Relaxed structures: Fd-3m Ge(100) on Im-3 IrP3(100)

4 cells of Ge(100) on 1 of IrP3(100), with [011] along [001]; the film is strained by +0.2% and +0.2% in the plane and −0.1% along its normal. The learned potential PET-MAD placed the film on the substrate, for up to three pairs of terminations. DFT then relaxed up to 6 Å on each side of the interface, with the rest of the substrate held and the rest of the film rigid, and the same atoms of each slab alone.

The interface (Ge64H8Ir24P72), relaxed in r2SCAN+rVV10:
168
Lattice="8.0195 0 0 0 8.0195 0 0 0 60.48" pbc="T T F"
P 8.014 2.872 7.108
P 8.017 5.144 7.103
P 2.932 0 7.77
P 5.08 0.001 7.77
P 4.004 2.99 8.018
P 4.005 5.03 8.021
Ir 1.95 2.015 8.541
Ir 6.06 2.014 8.543
Ir 1.949 6.005 8.541
Ir 6.061 6.006 8.543
P 8.017 1.093 9.377
P 1.126 4.01 9.412
P 6.882 4.009 9.412
P 8.016 6.927 9.373
P 2.884 1.181 10.483
P 5.126 1.181 10.485
P 2.885 6.838 10.484
P 5.126 6.838 10.486
P 1.169 4.01 11.635
P 6.849 4.011 11.635
P 0.001 1.115 11.701
P 0 6.907 11.702
Ir 2.005 2.005 12.505
Ir 6.015 2.005 12.505
Ir 2.005 6.015 12.505
Ir 6.015 6.015 12.505
P 4.01 2.895 13.342
P 4.01 5.125 13.342
P 2.841 0 13.395
P 5.178 0 13.395
P 1.115 2.841 14.51
P 6.904 2.841 14.51
P 1.115 5.178 14.51
P 6.904 5.178 14.51
P 2.841 0 15.625
P 5.178 0 15.625
P 4.01 2.895 15.679
P 4.01 5.125 15.679
Ir 2.005 2.005 16.515
Ir 6.015 2.005 16.515
Ir 2.005 6.015 16.515
Ir 6.015 6.015 16.515
P 0 1.115 17.351
P 1.169 4.01 17.405
P 6.851 4.01 17.405
P 0 6.904 17.351
P 2.895 1.169 18.52
P 5.125 1.169 18.52
P 2.895 6.851 18.52
P 5.125 6.851 18.52
P 1.169 4.01 19.635
P 6.851 4.01 19.635
P 0 1.115 19.688
P 0 6.904 19.688
Ir 2.005 2.005 20.525
Ir 6.015 2.005 20.525
Ir 2.005 6.015 20.525
Ir 6.015 6.015 20.525
P 2.841 0 21.414
P 5.178 0 21.414
P 4.01 2.895 21.361
P 4.01 5.125 21.361
P 1.115 2.841 22.53
P 6.904 2.841 22.53
P 1.115 5.178 22.53
P 6.904 5.178 22.53
P 2.841 0 23.645
P 5.178 0 23.645
P 4.01 2.895 23.698
P 4.01 5.125 23.698
Ir 2.005 2.005 24.534
Ir 6.015 2.005 24.534
Ir 2.005 6.015 24.534
Ir 6.015 6.015 24.534
P 8.015 1.116 25.372
P 1.15 4.01 25.409
P 8.015 6.903 25.371
P 6.834 4.01 25.478
P 2.923 1.167 26.511
P 2.923 6.852 26.511
P 5.16 1.185 26.565
P 5.16 6.834 26.565
P 1.164 4.009 27.62
P 8.014 1.114 27.715
P 8.013 6.904 27.715
P 6.874 4.009 27.778
Ir 2.01 2.027 28.475
Ir 2.009 5.992 28.475
Ir 6.018 1.979 28.614
Ir 6.018 6.039 28.614
P 2.938 0 29.166
P 5.02 0 29.288
P 4.024 2.893 29.389
P 4.023 5.126 29.389
P 1.172 2.854 30.501
P 1.171 5.166 30.501
Ge 7.001 2.121 30.977
Ge 7.001 5.898 30.977
Ge 3.181 2.27 31.571
Ge 3.181 5.75 31.571
Ge 7.178 0 32.401
Ge 3.13 0 32.649
Ge 6.884 4.01 32.617
Ge 3.183 4.01 33.214
Ge 1.065 0.001 34.031
Ge 5.22 0.001 33.985
Ge 0.918 4.01 34.122
Ge 5.232 4.01 34.389
Ge 1.079 1.99 35.524
Ge 1.079 6.03 35.524
Ge 5.153 1.912 35.579
Ge 5.153 6.109 35.579
Ge 3.119 2.006 36.978
Ge 7.129 2.006 36.978
Ge 3.119 6.015 36.978
Ge 7.129 6.015 36.978
Ge 3.119 0.001 38.391
Ge 7.129 0.001 38.391
Ge 3.119 4.01 38.391
Ge 7.129 4.01 38.391
Ge 1.114 0.001 39.803
Ge 5.124 0.001 39.803
Ge 1.114 4.01 39.803
Ge 5.124 4.01 39.803
Ge 1.114 2.006 41.216
Ge 5.124 2.006 41.216
Ge 1.114 6.015 41.216
Ge 5.124 6.015 41.216
Ge 3.119 2.006 42.628
Ge 7.129 2.006 42.628
Ge 3.119 6.015 42.628
Ge 7.129 6.015 42.628
Ge 3.119 0.001 44.041
Ge 7.129 0.001 44.041
Ge 3.119 4.01 44.041
Ge 7.129 4.01 44.041
Ge 1.114 0.001 45.453
Ge 5.124 0.001 45.453
Ge 1.114 4.01 45.453
Ge 5.124 4.01 45.453
Ge 1.114 2.006 46.866
Ge 5.124 2.006 46.866
Ge 1.114 6.015 46.866
Ge 5.124 6.015 46.866
Ge 3.119 2.01 48.28
Ge 7.129 2.01 48.28
Ge 3.119 6.02 48.28
Ge 7.129 6.02 48.28
Ge 3.12 0.006 49.698
Ge 7.13 0.006 49.698
Ge 3.12 4.016 49.698
Ge 7.13 4.016 49.698
Ge 1.116 0.006 51.104
Ge 5.125 0.006 51.104
Ge 1.116 4.016 51.104
Ge 5.125 4.016 51.104
Ge 1.127 2.012 52.478
Ge 5.137 2.012 52.478
Ge 1.127 6.022 52.478
Ge 5.137 6.022 52.478
H 2.326 2.006 53.41
H 3.951 2.01 53.427
H 6.336 2.006 53.41
H 7.96 2.01 53.427
H 2.326 6.016 53.41
H 3.951 6.02 53.427
H 6.336 6.016 53.41
H 7.96 6.02 53.427

The strained slab of Fd-3m Ge(100) alone (Ge64H8), relaxed in r2SCAN+rVV10:
72
Lattice="8.0195 0 0 0 8.0195 0 0 0 35.84" pbc="T T F"
Ge 7.741 2.004 6.723
Ge 2.483 6.016 6.722
Ge 2.118 2.007 7.548
Ge 0.087 6.014 7.547
Ge 7.19 0.128 8.338
Ge 7.191 3.881 8.338
Ge 3.033 4.14 8.337
Ge 3.032 7.891 8.338
Ge 5.112 4.008 9.704
Ge 5.111 8.018 9.704
Ge 1.102 4.008 9.916
Ge 1.101 8.018 9.917
Ge 5.101 2.003 11.179
Ge 5.119 6.013 11.179
Ge 1.089 2.003 11.309
Ge 1.112 6.013 11.309
Ge 3.105 2.002 12.669
Ge 7.115 2.002 12.669
Ge 3.105 6.012 12.669
Ge 7.115 6.012 12.669
Ge 3.105 4.007 14.082
Ge 7.115 4.007 14.082
Ge 3.105 8.017 14.082
Ge 7.115 8.017 14.082
Ge 1.1 4.007 15.494
Ge 5.11 4.007 15.494
Ge 1.1 8.017 15.494
Ge 5.11 8.017 15.494
Ge 1.1 2.002 16.907
Ge 5.11 2.002 16.907
Ge 1.1 6.012 16.907
Ge 5.11 6.012 16.907
Ge 3.105 2.002 18.32
Ge 7.115 2.002 18.32
Ge 3.105 6.012 18.32
Ge 7.115 6.012 18.32
Ge 3.105 4.007 19.732
Ge 7.115 4.007 19.732
Ge 3.105 8.017 19.732
Ge 7.115 8.017 19.732
Ge 1.1 4.007 21.145
Ge 5.11 4.007 21.145
Ge 1.1 8.017 21.145
Ge 5.11 8.017 21.145
Ge 1.1 2.002 22.557
Ge 5.11 2.002 22.557
Ge 1.1 6.012 22.557
Ge 5.11 6.012 22.557
Ge 3.106 2.007 23.971
Ge 7.115 2.007 23.971
Ge 3.106 6.017 23.971
Ge 7.115 6.017 23.971
Ge 3.106 0.003 25.389
Ge 7.116 0.003 25.389
Ge 3.106 4.013 25.389
Ge 7.116 4.013 25.389
Ge 1.102 0.003 26.796
Ge 5.112 0.003 26.796
Ge 1.102 4.012 26.796
Ge 5.112 4.012 26.796
Ge 1.114 2.009 28.17
Ge 5.123 2.009 28.17
Ge 1.114 6.019 28.17
Ge 5.123 6.019 28.17
H 2.313 2.003 29.102
H 3.937 2.007 29.119
H 6.322 2.003 29.102
H 7.947 2.007 29.119
H 2.313 6.013 29.102
H 3.937 6.017 29.119
H 6.322 6.013 29.102
H 7.947 6.017 29.119
